Relaxed structures: Fm-3m Pt(111) on F-43m ZnS(111)B

7 cells of Pt(111) on 4 of ZnS(111)B, with [12-3] along [10-1]; the film is strained by +3.2% and +3.2% in the plane and −3.7% along its normal. The learned potential PET-MAD placed the film on the substrate, for up to three pairs of terminations. DFT then relaxed up to 6 Å on each side of the interface, with the rest of the substrate held and the rest of the film rigid, and the same atoms of each slab alone.

The interface (Pt42S32Zn32), relaxed in r2SCAN+rVV10:
106
Lattice="7.595 0 0 3.7975 6.5775 0 0 0 50.4" pbc="T T F"
S 5.033 0.703 6.74
Zn 3.96 1.877 8.334
Zn 9.3 5.765 8.342
Zn 7.683 2.244 9.041
S 2.047 3.372 9.097
Zn 5.662 5.463 9.308
S 7.522 0.006 9.438
S 5.664 3.227 9.434
S 7.532 6.544 9.708
Zn 1.961 3.324 11.524
Zn 7.583 0.013 11.788
Zn 5.701 3.275 11.786
Zn 7.558 6.557 11.964
S 1.864 1.172 12.535
S 7.644 4.317 12.534
S 3.797 4.386 12.514
S 5.692 1.096 12.574
Zn 1.899 1.096 14.866
Zn 5.696 1.096 14.866
Zn 3.798 4.385 14.866
Zn 7.595 4.385 14.866
S 3.798 2.192 15.641
S 7.595 2.192 15.641
S 5.696 5.481 15.641
S 9.494 5.481 15.641
Zn 3.798 2.192 17.966
Zn 7.595 2.192 17.966
Zn 5.696 5.481 17.966
Zn 9.494 5.481 17.966
S 0 0 18.741
S 3.798 0 18.741
S 1.899 3.289 18.741
S 5.696 3.289 18.741
Zn 0 0 21.067
Zn 3.798 0 21.067
Zn 1.899 3.289 21.067
Zn 5.696 3.289 21.067
S 1.899 1.096 21.842
S 5.696 1.096 21.842
S 3.798 4.385 21.842
S 7.595 4.385 21.842
Zn 1.899 1.096 24.168
Zn 5.696 1.096 24.168
Zn 3.798 4.385 24.168
Zn 7.595 4.385 24.168
S 3.798 2.192 24.943
S 7.595 2.192 24.943
S 5.696 5.481 24.943
S 9.494 5.481 24.943
Zn 3.769 2.198 27.245
Zn 7.602 2.165 27.244
Zn 5.715 5.501 27.244
Zn 9.493 5.48 27.348
S 5.695 3.288 27.908
S 0.048 0.004 28.088
S 3.768 0.04 28.089
S 1.876 3.243 28.089
Zn 5.692 3.288 30.225
Zn 0.349 0.234 30.417
Zn 3.414 0.188 30.418
Zn 1.919 2.863 30.42
S 5.743 1.072 30.816
S 3.748 4.35 30.816
S 7.585 4.439 30.818
Pt 1.895 1.093 32.21
Pt 4.664 0.246 32.773
Pt 6.887 1.93 32.764
Pt 3.914 2.93 32.766
Pt 8.845 3.919 32.776
Pt 6.275 4.994 32.768
Pt 3.578 5.698 32.771
Pt 3.465 1.458 34.928
Pt 8.378 2.283 34.931
Pt 5.685 3.283 34.907
Pt 5.213 6.119 34.93
Pt 6.291 0.416 34.988
Pt 2.901 4.204 34.99
Pt 7.876 5.247 34.99
Pt 7.877 0.76 37.135
Pt 5.151 1.731 37.114
Pt 2.398 2.656 37.136
Pt 7.296 3.607 37.113
Pt 4.604 4.527 37.115
Pt 6.778 6.454 37.135
Pt 9.482 5.482 37.16
Pt 4.598 0.157 39.288
Pt 1.885 1.096 39.288
Pt 6.768 2.036 39.288
Pt 4.055 2.976 39.288
Pt 8.938 3.915 39.288
Pt 6.225 4.855 39.288
Pt 3.513 5.795 39.288
Pt 6.226 0.468 41.451
Pt 3.514 1.408 41.451
Pt 8.396 2.348 41.451
Pt 5.684 3.287 41.451
Pt 2.971 4.227 41.451
Pt 7.854 5.167 41.451
Pt 5.141 6.106 41.451
Pt 7.854 0.779 43.65
Pt 5.142 1.718 43.65
Pt 2.429 2.658 43.65
Pt 7.312 3.597 43.65
Pt 4.599 4.537 43.65
Pt 9.482 5.477 43.65
Pt 6.769 6.416 43.65

The strained slab of Fm-3m Pt(111) alone (Pt42), relaxed in r2SCAN+rVV10:
42
Lattice="7.595 0 0 3.7975 6.5775 0 0 0 24" pbc="T T F"
Pt 4.599 0.153 6.579
Pt 1.887 1.093 6.579
Pt 6.769 2.033 6.579
Pt 4.057 2.972 6.579
Pt 8.939 3.912 6.579
Pt 6.227 4.851 6.579
Pt 3.514 5.791 6.579
Pt 6.224 0.468 8.782
Pt 3.512 1.407 8.782
Pt 8.394 2.347 8.782
Pt 5.682 3.287 8.782
Pt 2.969 4.226 8.782
Pt 7.852 5.166 8.782
Pt 5.139 6.105 8.782
Pt 7.853 0.781 10.932
Pt 5.141 1.72 10.932
Pt 2.428 2.66 10.932
Pt 7.311 3.6 10.932
Pt 4.598 4.54 10.932
Pt 9.481 5.479 10.932
Pt 6.768 6.419 10.932
Pt 4.599 0.152 13.083
Pt 1.886 1.092 13.083
Pt 6.769 2.032 13.083
Pt 4.056 2.971 13.083
Pt 8.938 3.911 13.083
Pt 6.226 4.85 13.083
Pt 3.514 5.79 13.083
Pt 6.227 0.464 15.246
Pt 3.514 1.403 15.246
Pt 8.397 2.343 15.246
Pt 5.684 3.283 15.246
Pt 2.972 4.222 15.246
Pt 7.854 5.162 15.246
Pt 5.142 6.102 15.246
Pt 7.855 0.774 17.445
Pt 5.142 1.714 17.445
Pt 2.43 2.653 17.445
Pt 7.312 3.593 17.445
Pt 4.6 4.533 17.445
Pt 9.482 5.472 17.445
Pt 6.77 6.412 17.445

The interface (Pt42S32Zn32), relaxed in r2SCAN+rVV10:
106
Lattice="7.595 0 0 3.7975 6.5775 0 0 0 50.4" pbc="T T F"
Zn 5.695 1.235 7.462
Zn 3.918 4.321 7.46
Zn 7.482 4.325 7.462
S 3.657 2.116 7.56
S 7.733 2.116 7.562
S 9.497 5.485 7.605
S 5.697 5.645 7.564
Zn 3.785 2.186 9.882
Zn 7.609 2.187 9.883
Zn 5.697 5.496 9.884
Zn 9.496 5.483 9.983
S 0.006 0.004 10.71
S 3.794 0.004 10.71
S 1.9 3.284 10.71
S 5.697 3.288 10.694
Zn 0 0 13.028
Zn 3.798 0 13.028
Zn 1.899 3.289 13.028
Zn 5.696 3.289 13.028
S 1.899 1.096 13.803
S 5.696 1.096 13.803
S 3.798 4.385 13.803
S 7.595 4.385 13.803
Zn 1.899 1.096 16.129
Zn 5.696 1.096 16.129
Zn 3.798 4.385 16.129
Zn 7.595 4.385 16.129
S 3.798 2.192 16.904
S 7.595 2.192 16.904
S 5.696 5.481 16.904
S 9.494 5.481 16.904
Zn 3.798 2.192 19.23
Zn 7.595 2.192 19.23
Zn 5.696 5.481 19.23
Zn 9.494 5.481 19.23
S 0 0 20.005
S 3.798 0 20.005
S 1.899 3.289 20.005
S 5.696 3.289 20.005
Zn 0 0 22.33
Zn 3.798 0 22.33
Zn 1.899 3.289 22.33
Zn 5.696 3.289 22.33
S 1.899 1.096 23.105
S 5.696 1.096 23.105
S 3.798 4.385 23.105
S 7.595 4.385 23.105
Zn 1.899 1.095 25.361
Zn 5.674 1.051 25.458
Zn 3.771 4.425 25.458
Zn 7.645 4.385 25.458
S 7.624 2.142 26.142
S 3.741 2.19 26.141
S 5.724 5.529 26.14
S 9.494 5.48 26.418
Zn 7.665 2.024 28.468
Zn 3.62 2.21 28.466
S 5.696 3.284 28.527
Zn 5.806 5.62 28.464
Zn 9.496 5.477 28.907
S 3.796 0.151 29.51
S 9.361 3.203 29.512
S 3.937 6.498 29.511
Zn 5.689 3.298 30.66
Pt 3.567 0.803 31.789
Pt 8.915 2.686 31.795
Pt 4.603 6.368 31.793
Pt 9.494 5.487 32.033
Pt 6.296 1.509 32.169
Pt 3.843 3.658 32.174
Pt 6.949 4.699 32.17
Pt 7.962 1.485 34.178
Pt 3.015 2.217 34.178
Pt 5.7 3.293 34.183
Pt 6.129 6.139 34.179
Pt 5.068 0.412 34.273
Pt 8.508 4.167 34.271
Pt 3.529 5.276 34.271
Pt 6.784 0.197 36.403
Pt 1.904 1.09 36.389
Pt 4.621 2.038 36.392
Pt 7.319 2.973 36.393
Pt 2.488 3.889 36.397
Pt 5.16 4.843 36.395
Pt 7.836 5.764 36.399
Pt 3.531 0.78 38.554
Pt 6.244 1.72 38.554
Pt 8.956 2.659 38.554
Pt 4.074 3.599 38.554
Pt 6.786 4.539 38.554
Pt 9.499 5.478 38.554
Pt 4.616 6.418 38.554
Pt 5.16 0.469 40.716
Pt 7.872 1.408 40.716
Pt 2.99 2.348 40.716
Pt 5.702 3.288 40.716
Pt 8.415 4.227 40.716
Pt 3.532 5.167 40.716
Pt 6.245 6.106 40.716
Pt 6.788 0.158 42.916
Pt 1.905 1.098 42.916
Pt 4.618 2.038 42.916
Pt 7.33 2.977 42.916
Pt 2.448 3.917 42.916
Pt 5.16 4.857 42.916
Pt 7.873 5.796 42.916
